Relaxed structures: Pm-3m YMg(100) on P63/mmc Ru(10-10)

5 cells of YMg(100) on 6 of Ru(10-10), with [02-1] along [1-210]; the film is strained by +0.4% and −4.8% in the plane and +3.2% along its normal. The learned potential PET-MAD placed the film on the substrate, for up to three pairs of terminations. DFT then relaxed up to 6 Å on each side of the interface, with the rest of the substrate held and the rest of the film rigid, and the same atoms of each slab alone.

The interface (20 Mg, 60 Ru and 20 Y atoms), relaxed in r2SCAN+rVV10:
100
Lattice="8.0975 0 0 0 8.5338 0 0 0 40.32" pbc="T T F"
Ru 0.001 3.196 7.285
Ru 2.7 3.196 7.285
Ru 5.399 3.196 7.285
Ru 0.001 7.463 7.285
Ru 2.7 7.463 7.285
Ru 5.399 7.463 7.285
Ru 1.352 1.063 7.947
Ru 4.051 1.063 7.947
Ru 6.75 1.063 7.947
Ru 1.352 5.33 7.947
Ru 4.051 5.33 7.947
Ru 6.75 5.33 7.947
Ru 1.349 3.199 9.47
Ru 4.048 3.199 9.47
Ru 6.747 3.199 9.47
Ru 1.349 7.466 9.47
Ru 4.048 7.466 9.47
Ru 6.747 7.466 9.47
Ru 0 1.065 10.24
Ru 2.699 1.065 10.24
Ru 5.398 1.065 10.24
Ru 0 5.332 10.24
Ru 2.699 5.332 10.24
Ru 5.398 5.332 10.24
Ru 2.698 3.2 11.825
Ru 5.397 3.2 11.825
Ru 8.097 3.2 11.825
Ru 2.698 7.466 11.825
Ru 5.397 7.466 11.825
Ru 8.097 7.466 11.825
Ru 1.35 1.074 12.586
Ru 4.047 1.058 12.586
Ru 6.747 1.066 12.6
Ru 1.347 5.332 12.592
Ru 4.049 5.334 12.592
Ru 6.747 5.333 12.578
Ru 4.042 3.179 14.147
Ru 6.746 3.204 14.144
Ru 1.353 7.486 14.147
Ru 6.747 7.463 14.145
Ru 1.353 3.212 14.175
Ru 4.04 7.454 14.175
Ru 2.697 1.067 14.927
Ru 5.395 1.056 14.912
Ru 8.096 1.075 14.912
Ru 2.697 5.333 14.883
Ru 5.398 5.349 14.918
Ru 8.095 5.317 14.919
Ru 5.397 3.197 16.385
Ru 8.094 7.467 16.386
Ru 2.697 3.156 16.504
Ru 8.056 3.205 16.483
Ru 2.696 7.511 16.503
Ru 5.434 7.461 16.484
Ru 4.013 5.206 17.144
Ru 1.383 5.46 17.147
Ru 1.302 1.133 17.25
Ru 6.745 1.068 17.207
Ru 4.088 0.996 17.253
Ru 6.745 5.335 17.309
Y 5.645 3.049 19.045
Y 7.815 7.621 19.046
Y 1.054 4.008 19.2
Y 4.298 6.66 19.201
Y 2.683 1.071 19.553
Mg 5.331 0.324 21.331
Mg 0.026 1.808 21.331
Mg 6.725 5.337 21.26
Mg 3.524 3.835 21.407
Mg 1.829 6.836 21.409
Y 2.677 1.067 23.207
Y 1.026 4.396 23.333
Y 4.327 6.271 23.335
Y 5.872 2.815 23.371
Y 7.577 7.854 23.374
Mg 5.105 0.214 25.26
Mg 0.247 1.921 25.26
Mg 3.486 3.627 25.26
Mg 6.725 5.334 25.26
Mg 1.866 7.041 25.26
Y 2.676 1.067 27.222
Y 5.915 2.774 27.222
Y 1.056 4.481 27.222
Y 4.295 6.187 27.222
Y 7.535 7.894 27.222
Mg 5.108 0.214 29.161
Mg 0.249 1.92 29.161
Mg 3.488 3.627 29.161
Mg 6.727 5.334 29.161
Mg 1.869 7.041 29.161
Y 2.676 1.065 31.13
Y 5.915 2.772 31.13
Y 1.057 4.479 31.13
Y 4.296 6.185 31.13
Y 7.535 7.892 31.13
Mg 5.107 0.211 33.136
Mg 0.249 1.918 33.136
Mg 3.488 3.625 33.136
Mg 6.727 5.332 33.136
Mg 1.868 7.038 33.136

The strained slab of Pm-3m YMg(100) alone (20 Mg and 20 Y atoms), relaxed in r2SCAN+rVV10:
40
Lattice="8.0975 0 0 0 8.5338 0 0 0 26.88" pbc="T T F"
Y 2.65 1.068 6.696
Y 5.889 2.775 6.696
Y 1.031 4.482 6.696
Y 4.27 6.188 6.696
Y 7.509 7.895 6.696
Mg 5.08 0.215 8.533
Mg 0.221 1.921 8.533
Mg 3.46 3.628 8.533
Mg 6.699 5.335 8.533
Mg 1.841 7.042 8.533
Y 2.65 1.068 10.437
Y 5.889 2.775 10.437
Y 1.031 4.482 10.437
Y 4.27 6.188 10.437
Y 7.509 7.895 10.437
Mg 5.079 0.215 12.401
Mg 0.221 1.921 12.401
Mg 3.46 3.628 12.401
Mg 6.699 5.335 12.401
Mg 1.84 7.042 12.401
Y 2.65 1.068 14.364
Y 5.889 2.775 14.364
Y 1.031 4.481 14.364
Y 4.27 6.188 14.364
Y 7.509 7.895 14.364
Mg 5.082 0.215 16.303
Mg 0.223 1.921 16.303
Mg 3.462 3.628 16.303
Mg 6.701 5.335 16.303
Mg 1.843 7.042 16.303
Y 2.65 1.066 18.272
Y 5.889 2.772 18.272
Y 1.031 4.479 18.272
Y 4.27 6.186 18.272
Y 7.509 7.893 18.272
Mg 5.081 0.212 20.277
Mg 0.223 1.919 20.277
Mg 3.462 3.626 20.277
Mg 6.701 5.332 20.277
Mg 1.842 7.039 20.277

The interface (20 Mg, 60 Ru and 20 Y atoms), relaxed in r2SCAN+rVV10:
100
Lattice="8.0975 0 0 0 8.5338 0 0 0 38.4" pbc="T T F"
Ru 0.001 3.196 6.708
Ru 2.7 3.196 6.708
Ru 5.399 3.196 6.708
Ru 0.001 7.463 6.708
Ru 2.7 7.463 6.708
Ru 5.399 7.463 6.708
Ru 1.352 1.063 7.37
Ru 4.051 1.063 7.37
Ru 6.75 1.063 7.37
Ru 1.352 5.33 7.37
Ru 4.051 5.33 7.37
Ru 6.75 5.33 7.37
Ru 1.349 3.199 8.893
Ru 4.048 3.199 8.893
Ru 6.747 3.199 8.893
Ru 1.349 7.466 8.893
Ru 4.048 7.466 8.893
Ru 6.747 7.466 8.893
Ru 0 1.065 9.663
Ru 2.699 1.065 9.663
Ru 5.398 1.065 9.663
Ru 0 5.332 9.663
Ru 2.699 5.332 9.663
Ru 5.398 5.332 9.663
Ru 2.698 3.2 11.247
Ru 5.397 3.2 11.247
Ru 8.097 3.2 11.247
Ru 2.698 7.466 11.247
Ru 5.397 7.466 11.247
Ru 8.097 7.466 11.247
Ru 1.347 1.065 12.006
Ru 4.051 1.068 12.01
Ru 6.753 1.069 12.009
Ru 1.347 5.327 12.02
Ru 4.052 5.322 12.015
Ru 6.747 5.332 12.025
Ru 1.34 3.195 13.589
Ru 4.053 3.186 13.586
Ru 6.752 3.21 13.597
Ru 4.053 7.445 13.558
Ru 1.343 7.456 13.574
Ru 6.756 7.485 13.596
Ru 2.693 1.082 14.326
Ru 2.702 5.32 14.337
Ru 5.391 5.323 14.343
Ru 0.008 1.065 14.385
Ru 5.415 1.071 14.351
Ru 8.091 5.335 14.366
Ru 2.699 7.439 15.751
Ru 5.396 7.441 15.823
Ru 0.017 3.199 15.887
Ru 2.695 3.215 15.905
Ru 5.401 3.206 15.853
Ru 0.024 7.494 15.923
Ru 4.03 0.939 16.518
Ru 1.301 5.314 16.644
Ru 1.442 1.056 16.661
Ru 6.738 1.107 16.7
Ru 6.728 5.465 16.657
Ru 4.016 5.263 16.799
Mg 4.184 2.697 18.248
Mg 6.793 3.482 18.223
Mg 2.484 7.134 18.227
Mg 5.291 8.124 18.42
Mg 0.195 0.961 18.883
Y 1.575 3.781 18.915
Y 7.781 6.549 19.124
Y 4.597 5.346 19.747
Y 2.919 0.562 20.397
Y 6.004 1.849 20.63
Mg 2.046 6.205 21.786
Mg 7.069 4.599 21.881
Mg 5.474 7.628 21.877
Mg 3.527 3.166 21.976
Mg 0.477 1.163 22.094
Y 2.91 0.299 24.037
Y 6.149 2.006 24.037
Y 1.29 3.713 24.037
Y 4.529 5.42 24.037
Y 7.768 7.126 24.037
Mg 0.48 1.153 26
Mg 3.719 2.859 26
Mg 6.958 4.566 26
Mg 2.1 6.273 26
Mg 5.339 7.98 26
Y 2.907 0.3 27.949
Y 6.146 2.007 27.949
Y 1.287 3.713 27.949
Y 4.526 5.42 27.949
Y 7.765 7.127 27.949
Mg 0.482 1.155 29.903
Mg 3.721 2.862 29.903
Mg 6.96 4.568 29.903
Mg 2.101 6.275 29.903
Mg 5.34 7.982 29.903
Y 2.91 0.298 31.798
Y 6.149 2.005 31.798
Y 1.291 3.712 31.798
Y 4.53 5.418 31.798
Y 7.769 7.125 31.798

The strained slab of Pm-3m YMg(100) alone (20 Mg and 20 Y atoms), relaxed in r2SCAN+rVV10:
40
Lattice="8.0975 0 0 0 8.5338 0 0 0 26.88" pbc="T T F"
Mg 0.503 1.124 6.549
Mg 3.741 2.832 6.549
Mg 6.979 4.539 6.549
Mg 2.123 6.247 6.549
Mg 5.359 7.95 6.55
Y 2.931 0.273 8.611
Y 6.17 1.978 8.611
Y 1.311 3.686 8.611
Y 4.55 5.39 8.611
Y 7.79 7.099 8.611
Mg 0.502 1.125 10.578
Mg 3.74 2.832 10.578
Mg 6.979 4.54 10.578
Mg 2.121 6.246 10.578
Mg 5.36 7.951 10.577
Y 2.93 0.272 12.514
Y 6.169 1.979 12.514
Y 1.31 3.686 12.514
Y 4.549 5.392 12.514
Y 7.788 7.099 12.514
Mg 0.501 1.125 14.477
Mg 3.74 2.832 14.477
Mg 6.979 4.539 14.477
Mg 2.12 6.246 14.477
Mg 5.359 7.952 14.477
Y 2.927 0.273 16.426
Y 6.166 1.979 16.426
Y 1.308 3.686 16.426
Y 4.547 5.393 16.426
Y 7.786 7.1 16.426
Mg 0.502 1.128 18.381
Mg 3.741 2.834 18.381
Mg 6.98 4.541 18.381
Mg 2.122 6.248 18.381
Mg 5.361 7.955 18.381
Y 2.93 0.271 20.275
Y 6.17 1.978 20.275
Y 1.311 3.684 20.275
Y 4.55 5.391 20.275
Y 7.789 7.098 20.275
